Relaxed surfaces of MgHf2N3 (Pnma)

Miller indices refer to the conventional cell with roughly a = 6.4 Å, b = 4.5 Å, c = 9.5 Å. A slab's termination, or an adsorbate's site, needn't be the most stable one. Unless it was free, the lattice is the bulk crystal's, which may come from another functional.

A (203) slab (40 Hf, 20 Mg and 60 N atoms), relaxed in r2SCAN+rVV10:
120
Lattice="4.4625 0 0 0 26.8013 0 0 0 24.0138" pbc="T T F"
Mg 3.347 4.494 7.543
Mg 1.116 6.639 7.527
Mg 1.116 11.146 7.535
N 1.116 13.445 7.505
N 3.347 15.629 7.491
N 1.116 17.866 7.465
N 3.347 20.131 7.511
N 1.116 22.37 7.507
N 3.347 24.535 7.547
N 1.116 26.789 7.506
Mg 3.347 0.031 7.59
Hf 1.116 2.22 7.603
N 3.347 2.216 7.605
N 1.116 4.373 7.603
N 3.347 6.769 7.582
N 1.116 8.948 7.583
Hf 3.347 8.889 7.567
N 3.347 11.188 7.553
Hf 3.347 13.361 7.626
Hf 1.116 15.66 7.642
Hf 3.347 17.894 7.648
Hf 1.116 20.103 7.67
Hf 3.347 22.339 7.682
Hf 1.116 24.676 7.655
N 1.116 2.216 9.725
N 3.347 8.926 9.684
N 3.347 13.427 9.72
N 1.116 15.634 9.7
N 3.347 17.883 9.728
N 1.116 20.115 9.719
N 3.347 22.378 9.726
Mg 1.116 0.027 9.756
N 3.347 0.011 9.831
Hf 3.347 2.227 9.814
Hf 1.116 4.509 9.757
N 3.347 4.468 9.803
Hf 3.347 6.648 9.762
N 1.116 6.698 9.792
Hf 1.116 8.946 9.809
N 1.116 11.168 9.8
Hf 3.347 11.158 9.806
Hf 1.116 13.353 9.806
Mg 3.347 15.63 9.829
Hf 1.116 17.878 9.809
Mg 3.347 20.166 9.792
Mg 1.116 22.332 9.788
N 1.116 24.608 9.761
Hf 3.347 24.671 9.816
N 1.116 0.012 12.047
N 3.347 2.292 12.004
N 1.116 4.467 12.004
N 3.347 6.709 11.992
N 1.116 8.921 11.997
Mg 3.347 8.981 12.014
Mg 1.116 11.13 11.999
N 3.347 11.19 12.016
N 1.116 13.402 12.022
Hf 3.347 13.422 11.955
Mg 1.116 15.63 11.961
N 3.347 15.644 12.01
N 1.116 17.819 12.009
Hf 3.347 17.864 11.959
Hf 1.116 20.108 11.959
N 3.347 20.099 11.967
Hf 3.347 22.319 12.015
N 1.116 22.361 11.954
Hf 1.116 24.594 11.999
Hf 3.347 0.003 12.054
Hf 1.116 2.247 12.055
Mg 3.347 4.481 12.053
Hf 1.116 6.689 12.058
N 3.347 24.552 12.06
Hf 3.347 2.233 14.205
Mg 1.116 4.481 14.184
Hf 3.347 6.758 14.207
N 3.347 8.943 14.214
Hf 1.116 8.953 14.208
Hf 3.347 11.165 14.205
N 3.347 13.413 14.222
N 1.116 15.643 14.211
Hf 1.116 17.884 14.2
N 1.116 20.1 14.183
Hf 1.116 22.241 14.197
Mg 3.347 24.58 14.226
Mg 1.116 26.747 14.221
N 1.116 2.228 14.286
N 3.347 4.477 14.314
N 1.116 6.684 14.294
N 1.116 11.185 14.33
Hf 1.116 13.463 14.251
Hf 3.347 15.602 14.257
N 3.347 17.895 14.289
Mg 3.347 20.084 14.258
N 3.347 22.304 14.253
N 1.116 24.535 14.288
N 3.347 26.797 14.294
Hf 3.347 0.008 16.344
Hf 1.116 24.574 16.332
Hf 1.116 2.217 16.365
Hf 3.347 4.451 16.372
Hf 1.116 6.75 16.387
Hf 1.116 11.222 16.447
N 3.347 11.163 16.431
N 1.116 13.342 16.432
N 3.347 15.738 16.411
N 1.116 17.895 16.409
Hf 3.347 17.891 16.411
Mg 1.116 20.08 16.424
Hf 3.347 22.236 16.359
N 3.347 2.245 16.549
N 1.116 4.482 16.523
N 3.347 6.666 16.509
N 1.116 8.923 16.46
Mg 3.347 8.965 16.479
Mg 3.347 13.472 16.487
Mg 1.116 15.617 16.47
N 3.347 20.123 16.508
N 1.116 22.377 16.466
N 3.347 24.542 16.507
N 1.116 26.781 16.503

A (103) slab (32 Hf, 16 Mg and 48 N atoms), relaxed in r2SCAN+rVV10 with the first 42 atoms held:
96
Lattice="4.4625 0 0 0 21.1978 0 0 0 27.7208" pbc="T T F"
Hf 1.116 4.596 11.707
N 3.347 4.578 11.732
Mg 1.116 11.623 11.749
N 3.347 11.697 11.731
Hf 1.116 18.745 11.749
N 3.347 18.736 11.737
Hf 3.347 2.453 12.44
Mg 3.347 9.575 12.439
N 1.116 2.462 12.451
N 1.116 9.501 12.458
N 1.116 16.62 12.457
Hf 3.347 16.602 12.482
Mg 1.116 0.339 13.12
N 3.347 7.404 13.148
N 3.347 0.37 13.191
Hf 1.116 7.395 13.177
Hf 1.116 14.505 13.165
N 3.347 14.49 13.165
N 1.116 5.287 13.822
Hf 3.347 12.349 13.848
N 1.116 12.364 13.848
Hf 3.347 19.459 13.836
Mg 3.347 5.317 13.893
N 1.116 19.45 13.865
Hf 1.116 10.252 14.531
Hf 1.116 3.203 14.573
N 3.347 3.194 14.561
N 3.347 10.234 14.556
Mg 1.116 17.279 14.573
N 3.347 17.353 14.555
N 1.116 1.078 15.281
Hf 3.347 1.06 15.305
N 1.116 8.118 15.275
Hf 3.347 8.109 15.263
N 1.116 15.157 15.282
Mg 3.347 15.231 15.263
Mg 1.116 5.995 15.944
N 3.347 6.026 16.014
Hf 1.116 13.051 16
N 3.347 13.06 15.971
N 3.347 20.146 15.989
Hf 1.116 20.161 15.989
N 3.347 17.202 7.602
Hf 1.116 17.036 7.695
N 1.116 15.105 8.212
Mg 3.347 15.085 8.255
N 3.347 13.018 8.901
Hf 1.116 13.083 9.042
N 1.116 10.941 9.627
N 1.116 17.85 9.573
Mg 3.347 3.633 9.688
Hf 3.347 17.804 9.672
N 1.116 3.669 9.751
Hf 3.347 10.99 9.785
N 3.347 8.83 10.322
Hf 1.116 1.67 10.436
N 3.347 1.682 10.41
Mg 1.116 15.836 10.376
N 3.347 15.883 10.375
Hf 1.116 8.88 10.484
N 1.116 6.739 11.025
N 1.116 13.771 11.031
Hf 3.347 13.826 11.052
N 1.116 20.811 11.063
Mg 3.347 20.887 11.141
Hf 3.347 6.77 11.159
Hf 3.347 17.951 16.521
Hf 3.347 3.964 16.609
N 1.116 10.958 16.628
N 1.116 3.917 16.7
Mg 3.347 10.989 16.679
N 1.116 17.975 16.656
Hf 1.116 15.886 17.228
Mg 1.116 1.764 17.319
Hf 1.116 8.896 17.342
N 3.347 1.855 17.385
N 3.347 8.893 17.424
N 3.347 15.917 17.391
Hf 3.347 13.714 17.998
N 1.116 13.855 18.086
N 1.116 20.927 18.094
Mg 3.347 20.958 18.072
N 1.116 6.728 18.199
Hf 3.347 6.694 18.314
Hf 1.116 4.537 18.688
Mg 1.116 11.717 18.75
N 3.347 4.592 18.826
N 3.347 11.776 18.809
Hf 3.347 2.465 19.343
N 1.116 9.691 19.42
Hf 3.347 9.689 19.396
N 1.116 2.459 19.483
Hf 1.116 0.437 19.948
N 3.347 0.442 20.144
N 3.347 7.707 20.148
Mg 1.116 7.757 20.176

A (103) slab (32 Hf, 16 Mg and 48 N atoms), relaxed in r2SCAN+rVV10:
96
Lattice="4.4625 0 0 0 21.1978 0 0 0 28.4289" pbc="T T F"
Mg 3.347 19.003 7.446
N 1.116 19.057 7.498
N 3.347 17.09 8.245
Hf 1.116 17.092 8.266
N 1.116 0.975 8.871
N 1.116 15.013 8.884
Hf 3.347 0.911 8.993
Mg 3.347 15.076 8.95
Hf 1.116 20.07 9.347
N 3.347 20.095 9.445
N 3.347 12.96 9.657
Hf 1.116 13.1 9.727
N 1.116 17.886 10.236
N 1.116 10.919 10.332
Hf 3.347 17.916 10.323
Mg 3.347 3.854 10.409
N 1.116 3.823 10.452
Hf 3.347 10.954 10.513
N 3.347 1.724 10.921
Hf 1.116 1.777 10.908
Mg 1.116 15.841 11.005
N 3.347 15.858 11.049
N 3.347 8.845 11.086
Hf 1.116 8.876 11.25
N 1.116 20.785 11.609
N 1.116 13.756 11.728
Mg 3.347 20.831 11.719
N 1.116 6.772 11.807
Hf 3.347 13.843 11.758
Hf 3.347 6.831 11.945
Hf 1.116 4.677 12.339
N 3.347 18.75 12.33
N 3.347 4.628 12.418
N 3.347 11.66 12.43
Hf 1.116 18.749 12.36
Mg 1.116 11.639 12.509
N 1.116 16.604 13.128
Hf 3.347 16.594 13.14
Hf 3.347 2.425 13.162
N 1.116 2.479 13.166
N 1.116 9.531 13.177
Mg 3.347 9.609 13.245
Mg 1.116 0.356 13.734
N 3.347 0.381 13.824
Hf 1.116 14.487 13.835
N 3.347 7.427 13.925
N 3.347 14.485 13.904
Hf 1.116 7.423 14.013
Hf 3.347 19.431 14.416
N 1.116 12.369 14.525
N 1.116 19.427 14.504
N 1.116 5.276 14.605
Hf 3.347 12.367 14.593
Mg 3.347 5.301 14.695
Mg 1.116 17.245 15.184
Hf 1.116 3.231 15.267
N 3.347 3.177 15.263
N 3.347 10.25 15.301
Hf 1.116 10.26 15.289
N 3.347 17.323 15.252
Mg 3.347 15.215 15.92
N 1.116 1.029 16.011
N 1.116 15.194 15.999
Hf 3.347 0.979 16.09
N 1.116 8.104 16.099
Hf 3.347 8.105 16.069
Hf 1.116 20.023 16.484
N 3.347 20.082 16.621
Mg 1.116 6.023 16.71
Hf 1.116 13.011 16.671
N 3.347 13.098 16.701
N 3.347 6.069 16.82
Hf 3.347 17.978 17.179
N 1.116 18.009 17.343
N 1.116 10.996 17.379
Mg 3.347 11.013 17.424
N 1.116 3.932 17.508
Hf 3.347 3.879 17.521
Hf 1.116 15.9 17.916
Mg 1.116 1.802 18.02
N 3.347 1.834 17.977
Hf 1.116 8.938 18.106
N 3.347 15.935 18.097
N 3.347 8.968 18.193
Hf 3.347 13.754 18.702
N 1.116 13.894 18.772
N 1.116 6.759 18.984
Hf 3.347 6.784 19.081
Hf 1.116 4.745 19.436
Mg 1.116 11.778 19.479
N 3.347 11.84 19.545
N 3.347 4.681 19.557
N 1.116 9.764 20.184
Hf 3.347 9.762 20.163
N 3.347 7.797 20.93
Mg 1.116 7.851 20.983
